Relaxed crystal structures

NiHfTiO5 (Pnma), relaxed in r2SCAN+U:
{"group": "Pnma", "cell": {"a": 10.126, "b": 3.894, "c": 9.93}, "sites": [["Ni", "4c", 0.2496, 0.25, 0.4412], ["Hf", "4c", 0.5713, 0.25, 0.3822], ["Ti", "4c", 0.9345, 0.25, 0.3915], ["O", "4c", 0.2568, 0.25, 0.0204], ["O", "4c", 0.1112, 0.25, 0.309], ["O", "4c", 0.3849, 0.25, 0.2872], ["O", "4c", 0.0607, 0.25, 0.5656], ["O", "4c", 0.4315, 0.25, 0.5567]]}

NiTi2O5 (Cmcm), relaxed in HSE06:
{"group": "Cmcm", "cell": {"a": 3.768, "b": 9.568, "c": 9.947}, "sites": [["Ni", "4c", 0, 0.1941, 0.25], ["Ti", "8f", 0, 0.135, 0.5679], ["O", "4c", 0, 0.7776, 0.25], ["O", "8f", 0, 0.0463, 0.1123], ["O", "8f", 0, 0.3155, 0.0619]]}

Ni3Ti5GeO15 (P21), relaxed in r2SCAN+U:
{"group": "P2_1", "cell": {"a": 5.155, "b": 9.917, "c": 10.584, "beta": 95.53}, "sites": [["Ni", "2a", 0.3185, 0.2476, -0.0627], ["Ni", "2a", 0.6572, 0.2491, 0.2659], ["Ni", "2a", -0.007, 0.25, 0.603], ["Ge", "2a", 0.2349, 0.5661, -0.0462], ["Ti", "2a", 0.5548, 0.5669, 0.2874], ["Ti", "2a", 0.8923, 0.5687, 0.6233], ["Ti", "2a", 0.2196, 0.9359, -0.0446], ["Ti", "2a", 0.5586, 0.932, 0.288], ["Ti", "2a", 0.8952, 0.9319, 0.6214], ["O", "2a", 0.3695, 0.7417, -0.0716], ["O", "2a", 0.7024, 0.7505, 0.2577], ["O", "2a", 0.0422, 0.7501, 0.5909], ["O", "2a", 0.0679, 0.1111, -0.0188], ["O", "2a", 0.4126, 0.1137, 0.3193], ["O", "2a", 0.7488, 0.1128, 0.6531], ["O", "2a", 0.0881, 0.3924, -0.0184], ["O", "2a", 0.4079, 0.3861, 0.3169], ["O", "2a", 0.7467, 0.3867, 0.6534], ["O", "2a", 0.861, 0.0637, 0.224], ["O", "2a", 0.1955, 0.0619, 0.5618], ["O", "2a", 0.5253, 0.0606, 0.8976], ["O", "2a", 0.8551, 0.4356, 0.2276], ["O", "2a", 0.1922, 0.4398, 0.5625], ["O", "2a", 0.5224, 0.4481, 0.8959]]}

BiNi2O2(PO4) (Cmcm), relaxed in r2SCAN+U:
{"group": "Cmcm", "cell": {"a": 7.736, "b": 11.787, "c": 5.273}, "sites": [["Bi", "4c", 0, 0.1027, 0.25], ["Ni", "8g", 0.3094, 0.0885, 0.75], ["P", "4c", 0, 0.298, 0.75], ["O", "8e", 0.1702, 0, 0], ["O", "8g", 0.165, 0.2282, 0.75], ["O", "8f", 0, 0.3747, 0.5085]]}

Ni4AlCrTi9O25 (P21), relaxed in r2SCAN+U:
{"group": "P2_1", "cell": {"a": 5.16, "b": 9.921, "c": 17.624, "beta": 95.6}, "sites": [["Al", "2a", 0.3257, 0.2382, 0.0368], ["Ni", "2a", 0.55, 0.2487, 0.8434], ["Ni", "2a", 0.7473, 0.2491, 0.6393], ["Ni", "2a", 0.9502, 0.2494, 0.4387], ["Ni", "2a", 0.1528, 0.2506, 0.2346], ["Cr", "2a", 0.2692, 0.5626, 0.0276], ["Ti", "2a", 0.4373, 0.5631, 0.8288], ["Ti", "2a", 0.6457, 0.5687, 0.6281], ["Ti", "2a", 0.8456, 0.5667, 0.4264], ["Ti", "2a", 0.0464, 0.5678, 0.2253], ["Ti", "2a", 0.2275, 0.9342, 0.0243], ["Ti", "2a", 0.4409, 0.9367, 0.8286], ["Ti", "2a", 0.6433, 0.9313, 0.6278], ["Ti", "2a", 0.8429, 0.9322, 0.4263], ["Ti", "2a", 0.0471, 0.93, 0.2258], ["O", "2a", 0.4362, 0.7513, 0.0346], ["O", "2a", 0.6103, 0.7538, 0.8581], ["O", "2a", 0.8055, 0.7494, 0.6468], ["O", "2a", 0.0044, 0.7502, 0.4445], ["O", "2a", 0.207, 0.7509, 0.2451], ["O", "2a", 0.0815, 0.1121, 0.0137], ["O", "2a", 0.284, 0.115, 0.8074], ["O", "2a", 0.4808, 0.1122, 0.6111], ["O", "2a", 0.6824, 0.1133, 0.4088], ["O", "2a", 0.8867, 0.113, 0.2054], ["O", "2a", 0.1048, 0.38, 0.0124], ["O", "2a", 0.2852, 0.3864, 0.8099], ["O", "2a", 0.4835, 0.3874, 0.6117], ["O", "2a", 0.6851, 0.3865, 0.4094], ["O", "2a", 0.884, 0.3872, 0.2078], ["O", "2a", 0.5478, 0.0609, 0.0639], ["O", "2a", 0.7691, 0.0683, 0.8629], ["O", "2a", 0.962, 0.0607, 0.6629], ["O", "2a", 0.1679, 0.0627, 0.4627], ["O", "2a", 0.3645, 0.0661, 0.2593], ["O", "2a", 0.585, 0.4532, 0.0644], ["O", "2a", 0.7739, 0.4249, 0.8658], ["O", "2a", 0.9666, 0.4397, 0.6641], ["O", "2a", 0.1706, 0.4364, 0.4633], ["O", "2a", 0.368, 0.4322, 0.2612]]}

Ni4Al2Ti9O25 (P21), relaxed in r2SCAN+U:
{"group": "P2_1", "cell": {"a": 5.139, "b": 9.918, "c": 17.542, "beta": 95.45}, "sites": [["Al", "2a", 0.3173, 0.2359, 0.0347], ["Ni", "2a", 0.5479, 0.2478, 0.8451], ["Ni", "2a", 0.7472, 0.249, 0.6403], ["Ni", "2a", 0.9509, 0.2496, 0.4384], ["Ni", "2a", 0.1552, 0.2497, 0.2329], ["Al", "2a", 0.2637, 0.5632, 0.0263], ["Ti", "2a", 0.4369, 0.5625, 0.8314], ["Ti", "2a", 0.6448, 0.5689, 0.6288], ["Ti", "2a", 0.8462, 0.5668, 0.4256], ["Ti", "2a", 0.0512, 0.5683, 0.2225], ["Ti", "2a", 0.229, 0.9315, 0.0232], ["Ti", "2a", 0.4375, 0.9359, 0.8306], ["Ti", "2a", 0.6438, 0.9315, 0.6292], ["Ti", "2a", 0.8437, 0.9322, 0.4264], ["Ti", "2a", 0.048, 0.9304, 0.225], ["O", "2a", 0.4287, 0.7465, 0.0332], ["O", "2a", 0.6089, 0.7518, 0.8601], ["O", "2a", 0.8052, 0.7498, 0.648], ["O", "2a", 0.0053, 0.7502, 0.4443], ["O", "2a", 0.2094, 0.7502, 0.2437], ["O", "2a", 0.0694, 0.1112, 0.012], ["O", "2a", 0.2815, 0.1143, 0.8088], ["O", "2a", 0.4807, 0.1124, 0.612], ["O", "2a", 0.6834, 0.1134, 0.4086], ["O", "2a", 0.8884, 0.1123, 0.2035], ["O", "2a", 0.1091, 0.3827, 0.0118], ["O", "2a", 0.2829, 0.3855, 0.8115], ["O", "2a", 0.4832, 0.3875, 0.612], ["O", "2a", 0.6854, 0.3865, 0.4083], ["O", "2a", 0.8884, 0.3865, 0.2046], ["O", "2a", 0.5514, 0.0584, 0.0607], ["O", "2a", 0.7685, 0.0701, 0.8681], ["O", "2a", 0.9621, 0.0606, 0.6645], ["O", "2a", 0.1685, 0.0628, 0.4627], ["O", "2a", 0.3674, 0.0661, 0.2583], ["O", "2a", 0.5775, 0.4562, 0.0629], ["O", "2a", 0.7695, 0.4262, 0.8667], ["O", "2a", 0.9663, 0.4395, 0.6648], ["O", "2a", 0.1712, 0.4365, 0.4628], ["O", "2a", 0.3684, 0.4335, 0.259]]}

Ni4Al2Ti9O25 (P21/m), relaxed in r2SCAN:
{"group": "P2_1/m", "cell": {"a": 5.121, "b": 9.864, "c": 17.51, "beta": 95.54}, "sites": [["Ti", "2e", 0.3243, 0.25, 0.0343], ["Ni", "2e", 0.5505, 0.25, 0.8448], ["Ni", "2e", 0.7478, 0.25, 0.6403], ["Ni", "2e", 0.9519, 0.25, 0.4382], ["Ni", "2e", 0.1558, 0.25, 0.2351], ["Al", "4f", 0.2514, 0.5615, 0.0261], ["Ti", "4f", 0.4331, 0.5609, 0.8309], ["Ti", "4f", 0.6433, 0.5682, 0.6287], ["Ti", "4f", 0.8465, 0.5678, 0.4257], ["Ti", "4f", 0.0548, 0.569, 0.2226], ["O", "2e", 0.417, 0.75, 0.0373], ["O", "2e", 0.6096, 0.75, 0.8555], ["O", "2e", 0.8072, 0.75, 0.6482], ["O", "2e", 0.0097, 0.75, 0.445], ["O", "2e", 0.2154, 0.75, 0.2439], ["O", "4f", 0.0838, 0.1143, 0.0101], ["O", "4f", 0.2796, 0.1156, 0.8119], ["O", "4f", 0.4815, 0.1138, 0.6117], ["O", "4f", 0.6854, 0.1143, 0.4083], ["O", "4f", 0.8902, 0.1138, 0.2047], ["O", "4f", 0.562, 0.0584, 0.0604], ["O", "4f", 0.7695, 0.07, 0.8683], ["O", "4f", 0.9647, 0.0622, 0.665], ["O", "4f", 0.1709, 0.0636, 0.4628], ["O", "4f", 0.3707, 0.0648, 0.2589]]}

Ni4Al2Ti9O25 (P21/m), relaxed in r2SCAN+U:
{"group": "P2_1/m", "cell": {"a": 5.141, "b": 9.899, "c": 17.528, "beta": 95.41}, "sites": [["Ti", "2e", 0.3252, 0.25, 0.0338], ["Ni", "2e", 0.5516, 0.25, 0.8449], ["Ni", "2e", 0.748, 0.25, 0.6406], ["Ni", "2e", 0.9512, 0.25, 0.4384], ["Ni", "2e", 0.1534, 0.25, 0.235], ["Al", "4f", 0.2497, 0.5612, 0.026], ["Ti", "4f", 0.4354, 0.5606, 0.8314], ["Ti", "4f", 0.6437, 0.5678, 0.6289], ["Ti", "4f", 0.8459, 0.5673, 0.4257], ["Ti", "4f", 0.0529, 0.5682, 0.2226], ["O", "2e", 0.4154, 0.75, 0.0373], ["O", "2e", 0.61, 0.75, 0.8558], ["O", "2e", 0.8047, 0.75, 0.6478], ["O", "2e", 0.006, 0.75, 0.4444], ["O", "2e", 0.2105, 0.75, 0.2432], ["O", "4f", 0.0847, 0.114, 0.0096], ["O", "4f", 0.2803, 0.1148, 0.8123], ["O", "4f", 0.4816, 0.1129, 0.6119], ["O", "4f", 0.6847, 0.1134, 0.4083], ["O", "4f", 0.8882, 0.1129, 0.2045], ["O", "4f", 0.5611, 0.0595, 0.0599], ["O", "4f", 0.7685, 0.0683, 0.8684], ["O", "4f", 0.9645, 0.0612, 0.6651], ["O", "4f", 0.1699, 0.0627, 0.4627], ["O", "4f", 0.3691, 0.0645, 0.2587]]}
